Relaxed point defects in Mg2NCl (R-3m)

Each is one defect in a periodic cell, named by the atoms that it adds and removes. Nearby atoms may have rearranged, and its site needn't be the most stable one. Unless it was free, the lattice is the bulk crystal's, which may come from another functional.

N in place of one Mg atom (Cl16Mg31N17, charge -3), loosely relaxed in r2SCAN:
64
Lattice="6.5865 -3.8027 -5.939 0 7.6054 -5.939 6.5865 3.8027 5.939" pbc="T T T"
Mg 3.22 3.793 -7.098
Mg 4.911 6.719 -7.099
Mg 5.01 0.881 -6.985
Mg 8.326 6.627 -6.986
Mg 1.648 6.653 -6.983
Mg 6.617 -1.916 -6.932
Mg 8.242 0.897 -6.908
Mg 9.93 3.82 -6.908
Mg 11.553 6.633 -6.932
N 4.862 4.795 -6.489
N 6.616 1.7 -5.898
N 9.889 1.895 -5.902
N 8.419 4.825 -5.899
Mg 5.09 2.931 -5.369
Mg 6.591 5.528 -5.375
Mg 8.106 2.923 -5.184
Mg 3.214 5.747 -4.987
Mg 6.602 -0.082 -4.901
Mg 9.953 5.728 -4.901
N 4.877 4.787 -4.847
Cl 6.61 -1.885 -3.128
Cl 1.694 6.627 -3.12
Cl 11.523 6.628 -3.133
Cl 4.922 0.941 -2.96
Cl 8.23 6.674 -2.963
Cl 8.29 0.92 -2.916
Cl 9.937 3.768 -2.918
Cl 3.197 3.733 -2.682
Cl 6.678 3.748 -2.698
Cl 4.954 6.77 -2.676
Mg 3.31 1.927 -0.965
Mg 6.61 1.924 -1.005
Mg 9.894 1.892 -1.006
Mg 4.954 4.743 -1.008
Mg 8.227 4.72 -1.007
Mg 6.572 7.577 -0.961
N 6.612 -0.01 -0.087
N 9.9 5.684 -0.086
N 3.29 0.019 -0.043
N 9.925 0.011 -0.029
N 1.666 2.798 0.039
N 8.264 2.832 0.035
N 11.539 2.805 -0.029
N 8.213 8.547 -0.042
N 4.993 8.564 0.041
N 4.959 2.829 0.066
N 6.615 5.693 0.067
Mg 1.65 0.923 1.009
Mg 4.977 0.86 0.975
Mg 8.247 0.902 0.962
Mg 11.557 0.93 0.998
Mg 3.294 3.804 1.028
Mg 6.61 3.785 1.014
Mg 9.926 3.809 0.96
Mg 4.938 6.649 1.028
Mg 8.326 6.664 0.975
Mg 6.609 9.514 1.01
Cl 9.84 1.925 2.831
Cl 3.325 1.915 2.964
Cl 6.595 1.919 2.955
Cl 4.967 4.737 2.973
Cl 8.221 4.733 2.956
Cl 6.587 7.574 2.964
N 6.608 3.788 5.89

N in place of one Mg atom (Cl16Mg31N17, charge -5), loosely relaxed in r2SCAN:
64
Lattice="6.5865 -3.8027 -5.939 0 7.6054 -5.939 6.5865 3.8027 5.939" pbc="T T T"
Cl 8.206 2.864 -8.939
Mg 4.937 0.875 -7.066
N 5.805 5.159 -7.117
Mg 7.658 6.3 -7.061
Mg 6.655 -1.919 -7.029
Mg 1.698 6.616 -6.964
Mg 11.508 6.59 -6.951
Mg 4.941 6.869 -6.936
Mg 4.089 4.106 -6.75
Mg 8.387 1.023 -6.699
Mg 6.958 3.607 -6.702
Mg 9.896 3.698 -6.59
N 6.541 1.725 -6.065
N 3.398 1.772 -5.953
N 1.656 4.819 -5.936
N 8.368 4.801 -5.883
N 6.554 7.677 -5.824
Mg 6.625 -0.066 -5.086
Mg 6.315 5.474 -5.048
Mg 9.854 5.773 -4.958
Mg 5.052 2.54 -4.826
N 4.597 4.421 -4.809
Mg 3.174 5.74 -4.763
Cl 6.655 -1.859 -3.591
Cl 11.481 6.577 -3.149
Cl 8.189 6.629 -2.975
Cl 4.924 0.916 -2.921
Cl 9.899 3.724 -2.882
Cl 6.588 9.516 -2.926
Cl 8.219 0.823 -2.803
Cl 4.921 6.754 -2.742
Cl 3.085 3.74 -2.566
Cl 6.649 3.727 -2.632
Mg 9.876 1.825 -1.052
Mg 5.06 4.709 -0.999
Mg 8.323 4.732 -1.019
Mg 6.66 7.582 -0.977
Mg 6.656 1.915 -0.902
Mg 3.36 1.978 -0.92
N 11.556 2.785 -0.135
N 3.308 0.023 0.029
N 9.984 0.018 0.01
N 1.728 2.844 0.004
N 8.296 2.802 0.049
N 3.537 5.599 0.043
N 6.743 5.703 0.05
N 5.011 8.535 0.04
N 5.025 2.832 0.104
Mg 8.305 0.814 0.947
Mg 11.601 0.935 0.908
Mg 1.655 0.961 0.929
Mg 9.953 3.687 0.922
Mg 8.536 6.752 0.853
Mg 6.709 3.811 1.029
Mg 5.076 6.606 1.047
Mg 6.59 9.523 0.978
Mg 4.979 0.967 1.121
Mg 3.387 3.812 1.077
Cl 3.336 1.912 2.911
Cl 9.824 1.907 2.854
Cl 6.551 7.538 2.901
Cl 4.976 4.709 2.962
Cl 8.234 4.701 2.991
N 6.634 3.769 5.819

N in place of one Mg atom (Cl16Mg31N17, charge +2, atomic moments summing to 0.7 μB), loosely relaxed in r2SCAN:
64
Lattice="6.5865 -3.8027 -5.939 0 7.6054 -5.939 6.5865 3.8027 5.939" pbc="T T T"
Cl 8.208 2.876 -8.901
Cl 6.587 5.674 -8.913
Cl 6.586 0.047 -8.809
Cl 3.334 5.68 -8.802
Mg 6.594 -1.881 -6.986
Mg 4.816 0.93 -7.011
Mg 8.276 1 -7.006
Mg 3.219 3.711 -7.003
Mg 9.889 3.871 -6.983
Mg 8.286 6.634 -6.985
Mg 1.669 6.655 -6.983
Mg 4.996 6.692 -7.015
Mg 11.567 6.679 -6.994
N 6.286 3.613 -6.318
N 8.214 -0.894 -5.955
N 9.851 1.944 -5.98
N 6.439 2.331 -6.007
N 5.25 4.379 -6.012
N 3.328 7.571 -5.953
N 6.602 7.568 -5.984
N 4.961 -0.901 -5.924
N 1.706 4.752 -5.919
N 8.41 4.865 -5.826
Mg 8.36 3.007 -4.916
Mg 6.775 5.742 -4.923
Mg 10.033 5.789 -4.908
Mg 6.595 -0.283 -4.766
Mg 3.045 5.864 -4.757
Mg 4.712 2.714 -4.715
Cl 8.179 0.979 -3.12
Cl 6.562 3.786 -3.091
Cl 4.94 6.588 -3.135
Cl 4.944 0.935 -3.013
Cl 1.667 0.963 -2.987
Cl 3.283 3.817 -3.012
Cl 11.466 6.62 -3.028
Cl 9.867 3.773 -2.923
Cl 8.2 6.661 -2.918
Mg 3.287 1.908 -0.989
Mg 6.591 1.9 -1.015
Mg 9.896 1.912 -1.019
Mg 8.197 4.738 -1.004
Mg 4.935 4.766 -1.014
Mg 6.608 7.622 -1.018
N 0.03 0.019 -0.034
N 9.91 0.035 -0.032
N 8.224 2.842 -0.02
N 4.929 2.852 -0.033
N 6.571 5.706 -0.019
N 9.849 5.687 0.007
N 4.989 8.57 -0.036
Mg 4.963 0.937 0.988
Mg 8.242 0.943 0.956
Mg 11.554 0.934 0.991
Mg 1.639 0.952 0.999
Mg 3.288 3.836 0.989
Mg 6.562 3.792 0.993
Mg 9.838 3.766 1
Mg 8.185 6.641 1.003
Mg 4.941 6.673 0.955
Mg 6.588 9.538 0.989
Cl 6.602 1.891 2.935
Cl 4.939 4.773 2.943
Cl 3.302 1.908 2.95

N in place of one Mg atom (Cl16Mg31N17, charge -4, atomic moments summing to 0.7 μB), loosely relaxed in r2SCAN:
64
Lattice="6.5865 -3.8027 -5.939 0 7.6054 -5.939 6.5865 3.8027 5.939" pbc="T T T"
Cl 8.257 2.84 -8.858
N 5.099 4.658 -7.506
Mg 6.645 -1.906 -6.973
Mg 4.925 0.957 -6.968
Mg 11.562 6.611 -6.976
Mg 8.228 6.672 -6.97
Mg 1.757 6.596 -6.902
Mg 8.287 1.092 -6.697
Mg 9.788 3.689 -6.702
Mg 3.516 3.844 -6.672
Mg 5.02 6.438 -6.674
Mg 6.644 3.772 -6.599
N 6.496 1.786 -5.969
N 8.289 4.894 -5.973
N 1.698 4.738 -5.872
N 3.336 7.571 -5.871
N 6.64 7.603 -5.85
N 3.32 1.858 -5.848
N 4.985 4.732 -5.119
Mg 6.609 -0.039 -5
Mg 9.926 5.704 -5.004
Mg 5.042 2.721 -4.748
Mg 3.279 5.713 -4.675
Mg 6.756 5.681 -4.746
Cl 6.774 -1.812 -3.362
Cl 11.541 6.456 -3.37
Cl 1.663 0.926 -2.936
Cl 4.967 0.907 -2.896
Cl 8.29 0.924 -2.855
Cl 9.938 3.773 -2.853
Cl 8.294 6.656 -2.891
Cl 6.619 9.511 -2.935
Cl 3.25 3.718 -2.797
Cl 4.996 6.738 -2.798
Cl 6.652 3.766 -2.71
Mg 9.913 1.884 -1.053
Mg 3.358 1.89 -0.972
Mg 6.637 1.866 -0.98
Mg 5.04 4.697 -1.018
Mg 8.29 4.728 -0.98
Mg 6.631 7.557 -0.974
N 9.939 0.002 -0.068
N 11.557 2.804 -0.07
N 1.717 2.846 -0.038
N 5.01 2.796 0.047
N 8.266 2.834 -0.006
N 3.487 5.594 -0.032
N 6.671 5.673 0.046
N 4.982 8.499 -0.042
Mg 4.992 0.921 1.045
Mg 8.321 0.946 0.975
Mg 11.582 0.923 1.004
Mg 1.671 0.961 0.977
Mg 9.929 3.728 0.974
Mg 3.361 3.795 1
Mg 6.648 3.766 1.005
Mg 4.982 6.601 0.999
Mg 8.282 6.626 1.046
Mg 6.588 9.481 0.975
Cl 9.769 1.964 2.664
Cl 3.386 1.919 2.9
Cl 4.997 4.721 2.948
Cl 6.618 7.521 2.901
N 6.653 3.765 5.86

Mg in place of one Cl atom (Cl15Mg33N16, charge +3), loosely relaxed in r2SCAN:
64
Lattice="6.5865 -3.8027 -5.939 0 7.6054 -5.939 6.5865 3.8027 5.939" pbc="T T T"
Cl 6.582 0.029 -8.823
Cl 4.93 2.774 -8.81
Cl 8.237 2.778 -8.811
Mg 3.193 3.882 -7.089
Mg 9.986 3.885 -7.096
Mg 6.587 -1.906 -6.992
Mg 4.796 0.896 -7.026
Mg 8.383 0.89 -7.035
Mg 6.585 3.936 -6.971
Mg 1.63 6.691 -6.938
Mg 4.932 6.707 -6.894
Mg 8.241 6.709 -6.894
Mg 11.544 6.692 -6.938
N 4.919 4.814 -5.996
N 8.253 4.818 -6.002
N 6.587 -3.773 -5.944
N 6.586 7.605 -5.84
N 6.588 2.083 -5.452
Mg 4.697 2.979 -5.183
Mg 8.478 2.982 -5.2
Mg 6.588 -0.083 -4.997
Mg 3.263 5.728 -4.97
Mg 9.91 5.728 -4.972
Mg 6.587 5.757 -4.975
Mg 6.609 2.324 -3.455
Cl 6.584 -1.934 -3.031
Cl 1.676 1.01 -3.005
Cl 11.498 1.014 -3.004
Cl 3.602 3.74 -3.016
Cl 9.536 3.732 -3.019
Cl 5.001 6.567 -2.979
Cl 8.176 6.574 -2.979
Cl 8.251 0.843 -2.839
Cl 4.935 0.868 -2.834
Mg 9.87 1.895 -0.951
Mg 4.953 4.774 -0.952
Mg 6.589 7.643 -1.026
Mg 3.303 1.895 -0.949
Mg 8.22 4.774 -0.95
Mg 6.583 1.849 -0.625
N 3.342 5.711 -0.085
N 9.832 5.71 -0.08
N 3.273 0.023 0.031
N 9.901 0.024 0.031
N 1.657 2.896 -0.03
N 4.949 2.873 0.031
N 8.222 2.871 0.028
N 11.516 2.897 -0.029
N 6.587 5.715 -0.023
N 4.951 8.572 -0.004
N 8.223 8.572 -0.004
Mg 1.623 0.972 0.999
Mg 11.551 0.973 1
Mg 3.305 3.832 1.007
Mg 9.867 3.829 1.008
Mg 4.961 6.681 0.955
Mg 8.212 6.682 0.959
Mg 6.587 9.532 0.99
Mg 4.877 0.909 1.129
Mg 8.296 0.91 1.129
Mg 6.586 3.876 1.092
Cl 3.309 1.891 2.947
Cl 9.869 1.9 2.95
Cl 6.587 1.926 2.993

Mg in place of one Cl atom (Cl15Mg33N16, charge -3, atomic moments summing to 0.6 μB), loosely relaxed in r2SCAN:
64
Lattice="6.5865 -3.8027 -5.939 0 7.6054 -5.939 6.5865 3.8027 5.939" pbc="T T T"
Mg 6.589 3.804 -7.177
Mg 4.888 0.919 -7.018
Mg 8.289 0.919 -7.016
Mg 3.24 3.778 -7.015
Mg 9.936 3.778 -7.013
Mg 4.936 6.722 -7.014
Mg 8.241 6.722 -7.013
Mg 6.588 -1.89 -6.936
Mg 1.651 6.657 -6.938
Mg 11.526 6.657 -6.938
N 6.589 1.852 -6.231
N 4.902 4.781 -6.227
N 8.275 4.781 -6.225
N 4.941 -0.947 -5.942
N 3.295 1.904 -5.943
N 1.649 4.755 -5.945
Mg 5.081 2.932 -5.104
Mg 8.095 2.932 -5.102
Mg 6.588 5.552 -5.101
Mg 6.588 0.08 -5.018
Mg 3.361 5.668 -5.021
Mg 9.817 5.669 -5.021
Cl 6.588 -1.908 -3.106
Cl 1.631 6.671 -3.106
Cl 11.542 6.669 -3.106
Cl 4.856 0.819 -2.963
Cl 8.319 0.821 -2.963
Cl 0 3.806 -2.974
Cl 3.127 3.806 -2.972
Mg 6.585 3.806 -2.973
Cl 10.046 3.806 -2.976
Cl 4.855 6.791 -2.984
Cl 8.318 6.791 -2.984
Cl 1.632 0.941 -2.842
Cl 11.543 0.941 -2.841
Cl 6.587 9.52 -2.841
Mg 3.36 1.942 -0.927
Mg 9.816 1.942 -0.927
Mg 6.588 7.53 -0.929
Mg 6.588 2.059 -0.847
Mg 5.081 4.679 -0.843
Mg 8.094 4.678 -0.845
N 0.002 0.003 -0.004
N 3.291 0.003 -0.004
N 6.588 0.003 -0.004
N 9.885 0.003 -0.004
N 1.648 2.855 -0.002
N 3.295 5.706 -0.003
N 4.942 8.558 -0.006
N 4.901 2.829 0.279
N 8.274 2.83 0.278
N 6.588 5.759 0.284
Mg 1.651 0.954 0.991
Mg 11.525 0.955 0.99
Mg 6.589 9.502 0.988
Mg 4.935 0.889 1.066
Mg 8.24 0.889 1.066
Mg 3.24 3.832 1.068
Mg 9.935 3.833 1.067
Mg 4.888 6.692 1.071
Mg 8.288 6.691 1.07
Mg 6.588 3.806 1.229
Cl 3.294 1.905 2.966
Cl 9.881 1.903 2.965

Mg in place of one Cl atom (Cl15Mg33N16, charge +2, atomic moments summing to 0.3 μB), relaxed in r2SCAN:
64
Lattice="6.5865 -3.8027 -5.939 0 7.6054 -5.939 6.5865 3.8027 5.939" pbc="T T T"
Cl 6.586 0.032 -8.818
Cl 4.947 2.806 -8.825
Cl 8.225 2.806 -8.824
Mg 3.194 3.871 -7.087
Mg 9.98 3.872 -7.089
Mg 6.587 -1.894 -6.963
Mg 4.819 0.894 -7.016
Mg 8.357 0.892 -7.018
Mg 6.586 3.882 -6.921
Mg 1.629 6.691 -6.934
Mg 4.938 6.7 -6.9
Mg 8.235 6.7 -6.9
Mg 11.544 6.692 -6.934
N 4.932 -0.913 -5.953
N 8.242 -0.914 -5.953
N 4.912 4.801 -5.989
N 8.261 4.801 -5.99
N 6.587 -3.773 -5.93
N 3.274 7.62 -5.908
N 6.587 7.605 -5.857
N 9.899 7.62 -5.908
N 6.587 2.063 -5.521
Mg 4.686 2.955 -5.171
Mg 8.488 2.954 -5.174
Mg 6.587 -0.04 -4.974
Mg 3.264 5.716 -4.968
Mg 9.909 5.716 -4.969
Mg 6.587 5.733 -4.946
Mg 6.588 2.56 -3.452
Cl 6.586 -1.902 -2.997
Cl 1.662 0.98 -2.982
Cl 11.511 0.981 -2.981
Cl 3.438 3.754 -3.033
Cl 9.733 3.754 -3.034
Cl 4.979 6.574 -2.98
Cl 8.195 6.574 -2.98
Cl 4.938 0.92 -2.877
Cl 8.236 0.919 -2.877
Cl 6.587 9.507 -2.939
Mg 4.989 4.729 -0.987
Mg 8.186 4.729 -0.987
Mg 6.587 7.632 -1.025
Mg 3.306 1.893 -0.947
Mg 9.867 1.894 -0.947
Mg 6.586 1.876 -0.699
N 3.353 5.696 -0.097
N 9.821 5.697 -0.095
N 6.587 5.709 -0.007
N 4.953 8.569 -0.012
N 8.22 8.569 -0.012
N 4.94 2.855 0.06
N 8.233 2.855 0.059
Mg 4.961 6.666 0.947
Mg 8.212 6.666 0.947
Mg 1.627 0.973 1.012
Mg 11.547 0.973 1.012
Mg 3.312 3.826 1.003
Mg 9.861 3.825 1.003
Mg 6.587 9.523 0.988
Mg 4.89 0.92 1.106
Mg 8.284 0.92 1.106
Mg 6.587 3.857 1.089
Cl 3.296 1.898 2.963
Cl 9.877 1.898 2.963

Mg in place of one Cl atom (Cl15Mg33N16, charge -2, atomic moments summing to 0.3 μB), loosely relaxed in r2SCAN:
64
Lattice="6.5865 -3.8027 -5.939 0 7.6054 -5.939 6.5865 3.8027 5.939" pbc="T T T"
Mg 6.588 3.809 -7.183
Mg 4.882 0.91 -7.03
Mg 8.293 0.91 -7.028
Mg 3.236 3.785 -7.006
Mg 9.94 3.784 -7.006
Mg 4.933 6.718 -7.011
Mg 8.243 6.718 -7.011
Mg 6.589 -1.9 -6.945
Mg 1.647 6.659 -6.94
Mg 11.529 6.658 -6.94
N 6.588 1.847 -6.242
N 4.904 4.775 -6.191
N 8.273 4.774 -6.192
N 3.295 1.904 -5.942
N 1.65 4.76 -5.931
N 11.527 4.758 -5.931
Mg 5.081 2.898 -5.142
Mg 8.094 2.899 -5.142
Mg 6.589 5.576 -5.112
Mg 6.588 0.07 -5.036
Mg 3.35 5.683 -5.021
Mg 9.827 5.683 -5.023
Cl 6.589 -1.916 -3.09
Cl 1.653 6.64 -3.09
Cl 11.522 6.639 -3.09
Cl 4.878 0.837 -2.988
Cl 8.292 0.847 -2.988
Cl 0 3.806 -2.974
Cl 3.348 3.806 -2.971
Mg 6.585 3.806 -2.979
Cl 9.826 3.806 -2.976
Cl 4.883 6.765 -2.959
Cl 8.297 6.773 -2.96
Cl 1.653 0.972 -2.859
Cl 11.52 0.971 -2.857
Cl 6.586 9.527 -2.857
Mg 3.35 1.927 -0.925
Mg 9.826 1.928 -0.926
Mg 6.59 7.541 -0.911
Mg 6.586 2.035 -0.836
Mg 5.081 4.713 -0.801
Mg 8.095 4.715 -0.807
N 0.002 0.003 -0.004
N 3.292 0.002 -0.004
N 6.588 0.003 -0.004
N 9.884 0.003 -0.005
N 1.65 2.852 -0.016
N 11.527 2.852 -0.016
N 3.294 5.707 -0.003
N 4.902 2.836 0.246
N 8.271 2.837 0.242
N 6.588 5.764 0.296
Mg 1.647 0.953 0.992
Mg 11.529 0.953 0.992
Mg 6.588 9.512 0.997
Mg 4.933 0.892 1.065
Mg 8.243 0.894 1.063
Mg 3.235 3.826 1.061
Mg 9.939 3.825 1.058
Mg 4.882 6.7 1.083
Mg 8.294 6.701 1.083
Mg 6.588 3.801 1.235
Cl 3.294 1.904 2.966
Cl 9.88 1.903 2.965

Mg in place of one N atom (Cl16Mg33N15, charge +1, atomic moments summing to 0.7 μB), relaxed in r2SCAN:
64
Lattice="6.5865 -3.8027 -5.939 0 7.6054 -5.939 6.5865 3.8027 5.939" pbc="T T T"
Cl 6.589 0.037 -8.924
Cl 4.961 2.871 -8.916
Cl 8.242 2.858 -8.861
Cl 6.585 5.731 -8.841
Mg 6.563 -1.358 -6.917
Mg 4.911 1.031 -6.883
Mg 8.25 1.031 -6.907
Mg 3.35 3.731 -6.869
Mg 9.822 3.743 -6.895
Mg 6.59 3.806 -6.895
Mg 2.139 6.343 -6.902
Mg 11.009 6.371 -6.936
Mg 5.023 6.628 -6.901
Mg 8.144 6.633 -6.896
N 4.895 -0.864 -5.899
N 8.262 -0.886 -5.921
N 3.293 1.894 -5.899
N 6.585 1.911 -5.898
N 9.872 1.906 -5.94
N 1.71 4.663 -5.869
N 4.951 4.743 -5.893
N 11.488 4.7 -5.893
N 8.233 4.751 -5.894
N 3.376 7.596 -5.906
N 6.587 7.598 -5.938
N 9.798 7.6 -5.885
Mg 4.951 2.851 -4.866
Mg 8.233 2.852 -4.883
Mg 6.591 5.7 -4.879
Mg 6.587 0.079 -4.787
Mg 3.379 5.656 -4.769
Mg 9.809 5.667 -4.772
Cl 4.932 0.959 -2.955
Cl 8.236 0.965 -2.952
Cl 6.59 3.805 -2.991
Cl 3.298 3.803 -2.946
Cl 9.878 3.82 -2.934
Cl 4.946 6.653 -2.941
Cl 8.242 6.655 -2.924
Mg 6.588 1.89 -1.052
Mg 4.928 4.763 -1.053
Mg 3.319 1.915 -1.022
Mg 9.86 1.918 -1.019
Mg 8.245 4.761 -1.035
Mg 6.6 7.589 -1.013
N 4.939 2.854 -0.071
N 8.229 2.86 -0.049
N 6.59 5.7 -0.049
Mg 1.688 0.975 0.923
Mg 11.505 0.99 0.892
Mg 6.57 3.794 0.874
Mg 6.615 9.47 0.893
Mg 4.974 0.975 0.962
Mg 8.198 0.977 0.973
Mg 3.331 3.82 0.963
Mg 9.836 3.809 0.992
Mg 4.946 6.617 0.968
Mg 8.221 6.603 0.999
Cl 6.587 1.826 2.687
Cl 4.91 4.827 2.717
Cl 3.263 1.898 2.914
Cl 9.902 1.899 2.936
Cl 8.229 4.793 2.923
Mg 6.554 3.713 4.295

Mg in place of one N atom (Cl16Mg33N15, charge +3), loosely relaxed in r2SCAN:
64
Lattice="6.5865 -3.8027 -5.939 0 7.6054 -5.939 6.5865 3.8027 5.939" pbc="T T T"
Mg 6.587 -1.27 -6.953
Mg 2.185 6.341 -6.951
Mg 10.987 6.34 -6.95
Mg 4.904 1.03 -6.9
Mg 8.269 1.03 -6.9
Mg 3.343 3.733 -6.9
Mg 9.83 3.733 -6.9
Mg 6.586 3.802 -6.909
Mg 5.025 6.644 -6.902
Mg 8.148 6.644 -6.902
N 4.916 -0.914 -5.92
N 8.257 -0.914 -5.92
N 3.291 1.9 -5.918
N 6.586 1.899 -5.927
N 9.882 1.899 -5.918
N 1.667 4.712 -5.92
N 11.506 4.712 -5.919
N 4.939 4.753 -5.926
N 8.233 4.752 -5.926
N 3.339 7.608 -5.924
N 6.586 7.607 -5.917
N 9.834 7.608 -5.924
Mg 4.951 2.857 -4.884
Mg 8.222 2.857 -4.884
Mg 6.586 5.69 -4.885
Mg 6.587 0.092 -4.772
Mg 3.375 5.655 -4.773
Mg 9.798 5.654 -4.772
Cl 6.587 -1.928 -3.069
Cl 1.622 6.672 -3.071
Cl 11.552 6.672 -3.072
Cl 1.673 0.97 -2.994
Cl 11.499 0.97 -2.995
Cl 6.587 3.803 -2.99
Cl 6.586 9.474 -2.985
Cl 4.934 0.941 -2.95
Cl 8.238 0.942 -2.949
Cl 3.282 3.804 -2.948
Cl 9.89 3.804 -2.948
Cl 4.934 6.664 -2.95
Cl 8.239 6.665 -2.95
Mg 3.338 1.928 -1.03
Mg 6.587 1.898 -1.04
Mg 9.835 1.927 -1.03
Mg 4.937 4.756 -1.04
Mg 8.236 4.756 -1.04
Mg 6.587 7.555 -1.029
N 4.944 2.854 -0.018
N 8.229 2.854 -0.018
N 6.586 5.7 -0.02
Mg 6.586 3.804 0.873
Mg 1.78 1.027 1.005
Mg 4.965 0.969 0.977
Mg 8.207 0.968 0.977
Mg 11.393 1.026 1.005
Mg 3.32 3.815 0.976
Mg 9.853 3.815 0.976
Mg 4.941 6.623 0.976
Mg 8.231 6.623 0.975
Mg 6.586 9.351 1.007
Cl 3.281 1.895 2.92
Cl 9.892 1.895 2.92
Cl 6.587 7.623 2.92
Mg 6.585 3.807 4.275

Mg in place of one N atom (Cl16Mg33N15, charge -1, atomic moments summing to 0.8 μB), loosely relaxed in r2SCAN:
64
Lattice="6.5865 -3.8027 -5.939 0 7.6054 -5.939 6.5865 3.8027 5.939" pbc="T T T"
Cl 6.587 0.05 -8.939
Cl 4.903 2.837 -8.711
Cl 8.271 2.835 -8.709
Cl 6.585 5.756 -8.664
Mg 6.587 -1.366 -6.925
Mg 4.927 1.048 -6.881
Mg 8.246 1.049 -6.881
Mg 3.368 3.742 -6.858
Mg 9.804 3.74 -6.856
Mg 6.587 3.805 -6.868
Mg 2.1 6.355 -6.921
Mg 11.075 6.353 -6.921
Mg 5.021 6.612 -6.878
Mg 8.152 6.612 -6.878
N 4.9 -0.843 -5.907
N 8.274 -0.841 -5.909
N 3.298 1.901 -5.913
N 9.874 1.9 -5.913
N 3.379 7.582 -5.894
N 6.586 7.594 -5.941
N 9.795 7.58 -5.892
N 6.586 1.915 -5.85
N 1.731 4.661 -5.849
N 4.954 4.743 -5.844
N 8.219 4.743 -5.844
N 11.438 4.659 -5.846
Mg 6.586 5.712 -4.856
Mg 6.586 0.052 -4.791
Mg 4.935 2.845 -4.848
Mg 8.237 2.845 -4.848
Mg 3.35 5.669 -4.775
Mg 9.822 5.668 -4.773
Cl 6.586 3.803 -2.977
Cl 4.941 0.963 -2.945
Cl 8.233 0.962 -2.945
Cl 3.319 3.804 -2.932
Cl 9.854 3.803 -2.929
Cl 4.95 6.659 -2.935
Cl 8.222 6.658 -2.933
Mg 6.587 1.875 -1.061
Mg 4.916 4.775 -1.054
Mg 8.257 4.775 -1.054
Mg 3.271 1.899 -1.005
Mg 9.903 1.897 -1.005
Mg 6.584 7.661 -0.98
N 4.933 2.854 -0.103
N 8.241 2.854 -0.103
N 6.587 5.71 -0.084
Mg 1.544 0.93 0.826
Mg 11.636 0.924 0.821
Mg 6.587 3.793 0.846
Mg 6.585 9.636 0.756
Mg 4.963 0.979 0.945
Mg 8.211 0.978 0.943
Mg 3.34 3.81 0.965
Mg 9.833 3.81 0.966
Mg 4.955 6.604 0.986
Mg 8.216 6.604 0.986
Cl 6.591 1.835 2.522
Cl 4.888 4.795 2.672
Cl 8.283 4.792 2.679
Cl 3.252 1.883 2.919
Cl 9.921 1.883 2.922
Mg 6.578 3.749 4.246

Mg in place of one N atom (Cl16Mg33N15, charge -3), loosely relaxed in r2SCAN:
64
Lattice="6.5865 -3.8027 -5.939 0 7.6054 -5.939 6.5865 3.8027 5.939" pbc="T T T"
Cl 6.586 0.066 -8.94
Cl 3.348 5.68 -8.934
Cl 9.823 5.679 -8.935
Cl 4.886 2.825 -8.623
Cl 8.284 2.825 -8.622
Cl 6.584 5.768 -8.618
Mg 6.586 -1.392 -6.89
Mg 4.941 1.045 -6.856
Mg 8.232 1.045 -6.857
Mg 3.377 3.761 -6.861
Mg 6.586 3.806 -6.851
Mg 9.796 3.76 -6.862
Mg 2.092 6.414 -6.891
Mg 11.08 6.414 -6.89
Mg 5.021 6.609 -6.847
Mg 8.152 6.61 -6.848
N 3.304 1.909 -5.942
N 9.869 1.909 -5.941
N 1.758 4.651 -5.86
N 11.416 4.651 -5.861
N 6.586 7.602 -5.938
N 4.904 -0.795 -5.847
N 8.269 -0.795 -5.85
N 6.587 1.929 -5.819
N 4.966 4.736 -5.82
N 8.208 4.736 -5.821
N 3.443 7.551 -5.818
N 9.73 7.551 -5.816
Mg 6.587 0.049 -4.77
Mg 4.919 2.839 -4.847
Mg 8.254 2.839 -4.847
Mg 3.343 5.667 -4.768
Mg 6.587 5.72 -4.844
Mg 9.83 5.667 -4.768
Cl 6.587 3.795 -2.988
Cl 4.931 0.973 -2.922
Cl 8.243 0.971 -2.921
Cl 3.313 3.789 -2.937
Cl 9.861 3.788 -2.936
Cl 4.96 6.64 -2.94
Cl 8.211 6.639 -2.939
Mg 6.586 1.862 -1.074
Mg 4.904 4.769 -1.086
Mg 8.269 4.769 -1.086
Mg 3.189 1.838 -0.971
Mg 9.985 1.838 -0.97
Mg 6.587 7.719 -1.002
N 6.586 5.723 -0.165
N 4.925 2.839 -0.143
N 8.248 2.84 -0.145
Mg 6.587 9.678 0.743
Mg 1.478 0.86 0.756
Mg 11.696 0.859 0.758
Mg 6.587 3.806 0.817
Mg 3.35 3.815 0.943
Mg 9.822 3.815 0.943
Mg 4.962 6.603 0.928
Mg 8.21 6.603 0.928
Mg 4.978 0.995 0.953
Mg 8.194 0.996 0.952
Cl 6.587 1.847 2.528
Cl 4.914 4.786 2.472
Cl 8.26 4.786 2.473
Mg 6.586 3.804 4.348
